Relaxed structures from a DFT study of interstitial Cl in amorphous In-Zn oxide (In:Zn = 5:1)

They can include metastable forms and reference structures, such as a clean host or a free molecule. Learned potentials proposed many of the starting structures, and made any amorphous part.

A periodic cell (ClIn60O102Zn12, charge -1), relaxed in r2SCAN:
175
Lattice="13.2524 0 0 0 13.2524 0 0 0 13.2524" pbc="T T T"
In 6.773 9.639 0.021
O 4.286 2.314 0.111
O 12.208 5.502 0.059
In 10.766 7.027 0.066
O 1.653 6.939 0.223
O 4.676 9.844 0.243
In 7.422 6.369 0.304
O 7.024 4.264 0.352
Zn 4.232 11.688 0.357
Cl 4.703 5.98 0.573
In 10.019 11.47 0.608
O 8.872 0.05 0.683
O 11.379 2.857 0.671
O 1.75 4.079 0.829
O 6.005 12.717 0.763
Zn 9.683 4.333 1.035
O 1.486 9.408 1.284
O 8.235 10.605 1.31
O 3.096 12.935 1.343
O 7.006 8.089 1.36
O 11.626 10.272 1.351
In 4.803 1.033 1.715
In 10.164 1.379 1.668
In 1.67 2.162 1.717
In 12.954 11.948 1.717
In 12.657 4.473 1.799
In 2.473 5.796 1.818
In 0.013 7.948 1.762
O 11.184 7.578 2.038
O 8.441 5.72 2.105
O 11.037 12.759 2.104
O 8.88 2.946 2.238
In 7.052 4.043 2.423
O 0.587 0.525 2.484
O 3.318 7.715 2.528
In 7.184 11.992 2.473
Zn 10.547 9.41 2.69
O 0.518 6.086 2.761
O 10.89 4.723 2.883
O 5.991 2.319 2.969
O 3.246 1.828 3.054
O 0.423 3.219 3.111
Zn 7.43 8.633 3.06
In 2.216 9.399 3.346
O 0.878 11.3 3.308
In 2.452 12.804 3.339
In 9.952 6.524 3.468
O 5.527 12.953 3.506
O 8.371 13.225 3.622
O 10.946 1.639 3.742
O 3.093 4.997 3.698
O 3.472 10.976 3.779
O 9.228 8.468 3.886
O 0.118 8.817 3.877
O 5.837 4.818 3.969
O 6.816 10.381 3.957
In 13.018 1.423 4.226
In 4.345 3.27 4.176
In 9.831 3.38 4.179
In 4.348 6.92 4.168
O 10.803 10.626 4.231
In 10.303 12.79 4.243
Zn 1.166 4.585 4.316
O 6.399 7.534 4.415
In 6.821 1.071 4.645
In 12.821 10.817 4.856
In 5.164 11.318 4.907
O 8.895 5.425 4.994
O 1.777 0.605 5.111
O 11.304 7.118 5.238
O 2.647 8.153 5.19
O 12.273 12.916 5.235
O 8.28 2.46 5.303
In 0.228 7.463 5.429
Zn 6.975 9.04 5.525
In 6.889 5.705 5.56
O 0.266 2.888 5.671
O 5.132 1.803 5.8
In 10.378 9.077 5.755
O 1.064 5.657 5.916
O 10.693 3.864 6.084
O 3.388 3.776 6.179
O 4.808 6.265 6.193
O 1.203 10.543 6.184
O 6.42 12.632 6.195
O 9.658 12.819 6.261
O 5.249 9.468 6.424
O 3.769 11.73 6.532
In 2.018 2.279 6.568
O 8.503 9.672 6.613
In 10.146 5.828 6.683
In 1.81 12.48 6.66
In 3.082 9.563 6.76
O 11.682 10.503 6.778
In 2.866 5.961 6.875
In 8.119 11.744 6.941
In 9.025 2.835 7.202
O 6.829 4.203 7.211
O 7.489 6.954 7.212
In 12.276 3.288 7.295
In 11.459 12.84 7.306
In 5.046 3.247 7.371
O 0.163 8.159 7.449
In 4.84 0.089 7.486
In 5.478 7.743 7.72
O 10.461 7.665 7.69
O 2.741 0.778 7.827
O 11.101 1.685 7.844
O 3.319 7.779 7.987
O 0.204 12.626 8.023
In 0.06 10.217 8.102
O 0.792 2.725 8.373
O 9.376 4.665 8.364
O 12.447 5.088 8.36
In 8.61 8.358 8.421
O 8.541 1.604 8.718
O 2.93 4.902 8.673
O 2.119 10.128 8.719
O 5.329 1.765 8.787
In 12.282 7.125 8.823
O 7.673 11.763 8.904
In 7.327 5.315 8.984
O 6.696 8.888 9.113
O 5.537 6.356 9.337
O 10.876 12.476 9.329
In 1.067 0.931 9.445
In 1.021 4.609 9.36
O 4.654 12.356 9.396
Zn 7.12 2.072 9.816
In 6.096 10.8 9.822
In 10.34 1.374 9.878
In 2.447 8.3 9.878
O 8.636 6.677 9.967
O 0.904 6.798 9.996
O 9.462 9.496 10
O 12.628 10.063 10.084
Zn 3.993 5.567 10.208
O 4.443 9.66 10.283
In 9.201 11.603 10.339
In 2.947 11.165 10.45
O 7.128 3.894 10.524
In 4.362 0.836 10.647
O 2.56 1.786 10.644
In 9.984 5.151 10.579
O 1.26 12.444 10.579
O 12.428 1.056 10.73
O 11.428 6.823 10.733
Zn 5.418 7.92 10.687
O 10.809 3.28 10.834
In 12.437 12.119 10.901
O 8.975 0.289 11.123
Zn 8.47 8.155 11.195
O 4.109 4.054 11.271
O 3.618 7.226 11.252
In 11.19 9.167 11.28
O 0.683 4.199 11.372
O 6.222 1.364 11.461
O 2.063 9.543 11.655
O 7.22 11.118 11.681
O 10.729 11.252 11.896
In 0.301 6.383 11.977
O 6.786 7.848 12.027
O 3.588 12.534 11.951
In 12.462 2.717 12.089
In 5.809 3.416 12.211
In 2.53 3.187 12.265
Zn 1.766 13.169 12.534
In 7.408 13.188 12.466
O 9.656 8.61 12.649
O 9.368 5.557 12.71
O 12.618 8.302 12.732
Zn 0.572 9.946 12.816
O 1.024 1.702 12.989
O 0.229 11.881 12.952
In 3.172 8.407 13.183

A periodic cell (ClIn60O102Zn12, charge -1), relaxed in HSE06:
175
Lattice="13.2524 0 0 0 13.2524 0 0 0 13.2524" pbc="T T T"
In 6.777 9.643 0.01
O 4.301 2.281 0.077
O 12.224 5.536 0.094
In 10.783 7.052 0.067
O 1.665 6.943 0.225
In 7.437 6.377 0.31
O 4.683 9.83 0.25
O 6.96 4.304 0.355
Zn 4.253 11.687 0.357
O 8.952 0.122 0.6
Cl 4.711 6.116 0.573
In 10.013 11.519 0.593
O 11.42 2.868 0.672
O 1.807 4.074 0.836
O 6.027 12.733 0.766
Zn 9.702 4.364 1.058
O 7.116 8.117 1.336
O 1.459 9.389 1.306
O 11.581 10.315 1.331
O 8.211 10.683 1.257
O 3.121 12.924 1.366
In 4.8 1.031 1.698
In 10.199 1.404 1.665
In 1.667 2.175 1.729
In 12.933 11.955 1.721
In 12.657 4.473 1.81
In 2.511 5.796 1.808
In 0.042 7.908 1.787
O 11.211 7.583 2.041
O 8.446 5.712 2.11
O 11.039 12.786 2.116
O 8.907 2.954 2.236
In 7.07 4.022 2.409
O 0.591 0.533 2.487
In 7.154 11.964 2.495
O 3.28 7.716 2.57
O 0.549 6.059 2.744
Zn 10.562 9.414 2.685
O 6.013 2.29 2.915
O 10.896 4.735 2.895
O 3.258 1.848 3.033
O 0.427 3.229 3.118
Zn 7.402 8.6 3.08
O 0.848 11.307 3.306
In 2.432 12.805 3.33
In 2.201 9.416 3.356
In 9.955 6.534 3.47
O 5.536 12.936 3.514
O 8.37 13.188 3.616
O 10.957 1.651 3.744
O 3.141 5.003 3.692
O 3.442 10.996 3.802
O 9.231 8.467 3.877
O 0.13 8.804 3.903
O 5.906 4.736 3.993
O 6.775 10.36 3.96
In 13.024 1.425 4.23
In 4.372 3.263 4.155
In 9.843 3.384 4.184
In 4.285 6.983 4.224
O 10.816 10.626 4.23
In 10.307 12.794 4.24
Zn 1.204 4.626 4.283
O 6.354 7.527 4.413
In 6.839 1.071 4.604
In 12.818 10.821 4.868
In 5.143 11.324 4.91
O 8.897 5.445 4.999
O 1.785 0.601 5.106
O 2.659 8.22 5.196
O 12.266 12.923 5.234
O 8.31 2.437 5.3
O 11.3 7.14 5.252
In 6.88 5.717 5.548
In 0.216 7.483 5.475
Zn 6.949 9.033 5.543
O 5.162 1.818 5.708
O 0.273 2.866 5.687
In 10.368 9.088 5.745
O 1.111 5.697 5.888
O 10.696 3.875 6.088
O 3.413 3.747 6.226
O 4.785 6.266 6.189
O 1.193 10.551 6.204
O 6.399 12.622 6.209
O 9.668 12.771 6.255
O 5.236 9.46 6.449
O 3.756 11.715 6.547
In 2.02 2.279 6.582
O 8.503 9.672 6.607
In 1.802 12.483 6.648
In 10.135 5.833 6.678
In 3.077 9.567 6.786
O 11.689 10.486 6.768
In 2.879 5.914 6.917
In 8.108 11.74 6.929
In 9.026 2.86 7.193
O 6.838 4.219 7.203
O 7.457 6.978 7.191
In 5.122 3.17 7.3
In 12.278 3.277 7.29
In 11.461 12.85 7.303
In 4.831 0.029 7.523
O 0.136 8.156 7.481
O 10.44 7.644 7.698
In 5.463 7.734 7.729
O 2.741 0.766 7.811
O 11.111 1.685 7.843
O 3.309 7.77 7.989
O 0.204 12.634 8.011
In 0.05 10.217 8.106
O 12.458 5.081 8.34
O 0.789 2.715 8.386
O 9.366 4.675 8.352
In 8.595 8.351 8.414
O 8.557 1.637 8.702
O 5.341 1.721 8.744
O 2.86 4.932 8.722
O 2.103 10.105 8.736
In 12.259 7.105 8.831
O 7.667 11.725 8.886
In 7.315 5.298 8.989
O 6.689 8.874 9.117
O 5.533 6.342 9.329
O 10.876 12.49 9.32
In 1.08 0.923 9.444
In 0.978 4.597 9.389
O 4.652 12.339 9.425
Zn 7.122 2.036 9.811
In 6.101 10.783 9.836
In 10.335 1.377 9.868
In 2.424 8.282 9.872
O 8.619 6.652 9.965
O 0.872 6.802 10.023
O 9.456 9.493 9.986
O 12.603 10.088 10.077
Zn 3.986 5.563 10.211
O 4.443 9.668 10.289
In 9.203 11.603 10.309
O 7.094 3.868 10.507
In 2.933 11.143 10.463
O 2.58 1.767 10.645
In 9.981 5.153 10.589
O 1.25 12.439 10.572
In 4.364 0.802 10.677
O 12.426 1.056 10.736
O 11.407 6.803 10.723
Zn 5.42 7.915 10.683
O 10.798 3.28 10.839
In 12.428 12.126 10.895
O 8.933 0.283 11.061
O 3.61 7.24 11.234
Zn 8.474 8.141 11.183
O 4.097 4.092 11.329
In 11.181 9.189 11.275
O 0.666 4.188 11.392
O 6.217 1.342 11.456
O 2.055 9.533 11.658
O 7.208 11.123 11.675
O 10.715 11.271 11.879
In 0.303 6.392 11.997
O 6.791 7.855 12.029
O 3.566 12.51 11.957
In 12.461 2.708 12.082
In 5.806 3.403 12.197
In 2.538 3.167 12.271
Zn 1.749 13.164 12.533
In 7.425 13.182 12.466
O 9.671 8.601 12.621
O 9.381 5.573 12.726
O 12.606 8.305 12.712
Zn 0.568 9.936 12.839
O 1.037 1.708 13
O 0.22 11.879 12.964
In 3.181 8.401 13.148
